Relaxed structures: Fd-3m LaNi2(100) on P63mc AlN(11-20)

1 cell of LaNi2(100) on 1 of AlN(11-20), with [01-1] along [0001]; the film is strained by +4.4% and −3.4% in the plane and −0.7% along its normal. The learned potential PET-MAD placed the film on the substrate, for up to three pairs of terminations. DFT then relaxed up to 6 Å on each side of the interface, with the rest of the substrate held and the rest of the film rigid, and the same atoms of each slab alone.

The interface (24 Al, 7 La, 24 N and 14 Ni atoms), relaxed in r2SCAN+rVV10:
69
Lattice="4.9718 0 0 0 5.3721 0 0 0 44.8" pbc="T T F"
N 3.107 0.896 7.106
N 0.623 4.478 7.107
Al 4.869 0.734 7.277
Al 2.385 4.64 7.274
N 0.591 1.79 8.627
Al 2.488 1.804 8.589
Al 0.001 3.568 8.588
N 3.077 3.582 8.625
N 3.063 0.905 10.182
Al 4.963 0.891 10.201
N 0.577 4.468 10.181
Al 2.478 4.482 10.2
N 0.582 1.79 11.734
Al 2.478 1.794 11.736
N 3.068 3.582 11.734
Al 4.963 3.579 11.736
N 3.066 0.895 13.283
Al 4.963 0.895 13.283
N 0.58 4.477 13.283
Al 2.478 4.477 13.283
N 0.58 1.791 14.834
Al 2.478 1.791 14.834
N 3.066 3.581 14.834
Al 4.963 3.581 14.834
N 3.066 0.895 16.384
Al 4.963 0.895 16.384
N 0.58 4.477 16.384
Al 2.478 4.477 16.384
N 0.58 1.791 17.935
Al 2.478 1.791 17.935
N 3.066 3.581 17.935
Al 4.963 3.581 17.935
N 3.064 0.899 19.49
Al 4.962 0.898 19.488
N 0.58 4.479 19.489
Al 2.478 4.48 19.485
N 0.577 1.791 21.042
Al 2.475 1.796 21.042
N 3.062 3.588 21.038
Al 4.959 3.58 21.03
N 3.078 0.891 22.588
Al 4.963 0.896 22.608
N 0.583 4.489 22.596
Al 2.474 4.488 22.597
Al 4.892 3.514 24.033
N 0.636 1.845 24.069
Al 2.487 1.8 24.124
N 3.075 3.595 24.112
Ni 0.797 1.342 25.966
Ni 3.486 1.348 26.3
La 2.481 4.158 26.38
Ni 4.861 2.824 27.781
Ni 4.898 5.292 27.787
La 2.301 1.419 28.563
Ni 3.577 4.084 29.549
Ni 1.117 4.07 29.561
La 4.797 1.382 30.468
Ni 2.327 0.039 31.344
Ni 2.332 2.728 31.352
La 4.815 4.066 32.205
Ni 1.085 1.382 33.145
Ni 3.561 1.381 33.141
La 2.33 4.071 34.076
Ni 4.81 0.12 34.97
Ni 4.809 2.648 34.97
La 2.324 1.381 35.801
Ni 1.06 4.068 36.602
Ni 3.583 4.068 36.608
La 4.816 1.387 37.725

The strained slab of Fd-3m LaNi2(100) alone (7 La and 14 Ni atoms), relaxed in r2SCAN+rVV10:
21
Lattice="4.9718 0 0 0 5.3721 0 0 0 25.6" pbc="T T F"
Ni 1.026 1.453 7.085
Ni 3.554 1.453 7.085
La 2.286 4.141 7.099
Ni 4.776 2.936 8.562
Ni 4.776 5.343 8.562
La 2.292 1.455 9.364
Ni 1.064 4.14 10.312
Ni 3.517 4.141 10.313
La 4.778 1.454 11.277
Ni 2.288 0.112 12.128
Ni 2.294 2.802 12.135
La 4.777 4.139 12.989
Ni 1.047 1.455 13.928
Ni 3.523 1.455 13.924
La 2.292 4.145 14.859
Ni 4.772 0.193 15.753
Ni 4.771 2.721 15.754
La 2.286 1.454 16.584
Ni 1.022 4.142 17.385
Ni 3.545 4.141 17.392
La 4.777 1.46 18.508

The strained slab of Fd-3m LaNi2(100) alone (7 La and 14 Ni atoms), relaxed in r2SCAN+rVV10:
21
Lattice="4.9718 0 0 0 5.3721 0 0 0 25.6" pbc="T T F"
Ni 1.154 1.431 6.631
La 2.554 4.121 6.654
Ni 0.144 2.95 8.017
Ni 0.142 5.284 8.017
La 2.812 1.433 8.671
Ni 1.464 4.117 9.715
Ni 3.863 4.117 9.721
La 0.271 1.428 10.675
Ni 2.701 0.097 11.503
Ni 2.701 2.764 11.504
La 0.194 4.113 12.37
Ni 1.46 1.43 13.315
Ni 3.894 1.429 13.317
La 2.68 4.125 14.246
Ni 0.195 0.194 15.029
Ni 0.194 2.653 15.04
La 2.669 1.463 16.584
Ni 1.388 4.124 16.602
Ni 3.969 4.117 16.593
Ni 2.689 4.48 18.522
La 0.175 4.036 19.004

The interface (24 Al, 7 La, 24 N and 14 Ni atoms), relaxed in r2SCAN+rVV10:
69
Lattice="4.9718 0 0 0 5.3721 0 0 0 43.2" pbc="T T F"
N 3.107 0.896 6.729
N 0.623 4.478 6.73
Al 4.869 0.734 6.9
Al 2.385 4.64 6.897
N 0.591 1.79 8.25
Al 2.488 1.804 8.212
Al 0.001 3.568 8.211
N 3.077 3.582 8.248
N 3.063 0.905 9.805
Al 4.963 0.891 9.824
N 0.577 4.468 9.805
Al 2.478 4.482 9.823
N 0.582 1.79 11.358
Al 2.478 1.794 11.36
N 3.068 3.582 11.357
Al 4.963 3.579 11.359
N 3.066 0.895 12.906
Al 4.963 0.895 12.906
N 0.58 4.477 12.906
Al 2.478 4.477 12.906
N 0.58 1.791 14.457
Al 2.478 1.791 14.457
N 3.066 3.581 14.457
Al 4.963 3.581 14.457
N 3.066 0.895 16.008
Al 4.963 0.895 16.008
N 0.58 4.477 16.008
Al 2.478 4.477 16.008
N 0.58 1.791 17.558
Al 2.478 1.791 17.558
N 3.066 3.581 17.558
Al 4.963 3.581 17.558
N 3.065 0.902 19.116
Al 4.965 0.897 19.128
N 0.582 4.475 19.114
Al 2.476 4.485 19.087
N 3.07 3.587 20.609
N 0.579 1.776 20.7
Al 2.48 1.803 20.674
Al 4.963 3.571 20.668
Al 2.473 4.511 22.116
N 3.079 0.914 22.242
N 0.59 4.454 22.243
Al 0.004 0.87 22.296
N 3.087 3.617 23.572
Al 4.88 3.443 23.728
N 0.648 1.726 23.832
Al 2.486 1.914 23.758
La 2.155 4.771 25.392
Ni 0.684 2.542 25.907
Ni 3.092 2.198 26.313
La 4.617 0.005 27.188
Ni 1.967 3.766 28.031
Ni 1.939 1.081 28.111
La 4.44 2.624 28.843
Ni 3.196 5.146 29.829
Ni 0.704 5.143 29.872
La 1.936 2.419 30.791
Ni 4.42 1.076 31.643
Ni 4.426 3.765 31.65
La 1.94 5.103 32.514
Ni 0.666 2.417 33.455
Ni 3.206 2.418 33.456
La 4.427 5.106 34.377
Ni 1.941 1.192 35.181
Ni 1.939 3.641 35.182
La 4.433 2.421 36.569
Ni 0.705 5.1 36.685
Ni 3.172 5.102 36.684

The strained slab of Fd-3m LaNi2(100) alone (7 La and 14 Ni atoms), relaxed in r2SCAN+rVV10:
21
Lattice="4.9718 0 0 0 5.3721 0 0 0 25.6" pbc="T T F"
La 1.842 2.294 6.67
Ni 0.599 2.301 8.732
Ni 3.079 2.301 8.73
La 4.33 4.987 8.892
Ni 1.841 0.837 10.332
Ni 1.841 3.768 10.331
La 4.329 2.303 11.172
Ni 0.572 4.989 12.085
Ni 3.112 4.988 12.084
La 1.842 2.303 13.035
Ni 4.326 0.96 13.887
Ni 4.332 3.65 13.894
La 1.846 4.987 14.758
Ni 0.572 2.301 15.699
Ni 3.112 2.302 15.7
La 4.333 4.99 16.621
Ni 1.847 1.076 17.426
Ni 1.845 3.525 17.427
La 4.339 2.305 18.813
Ni 0.61 4.984 18.93
Ni 3.078 4.986 18.928
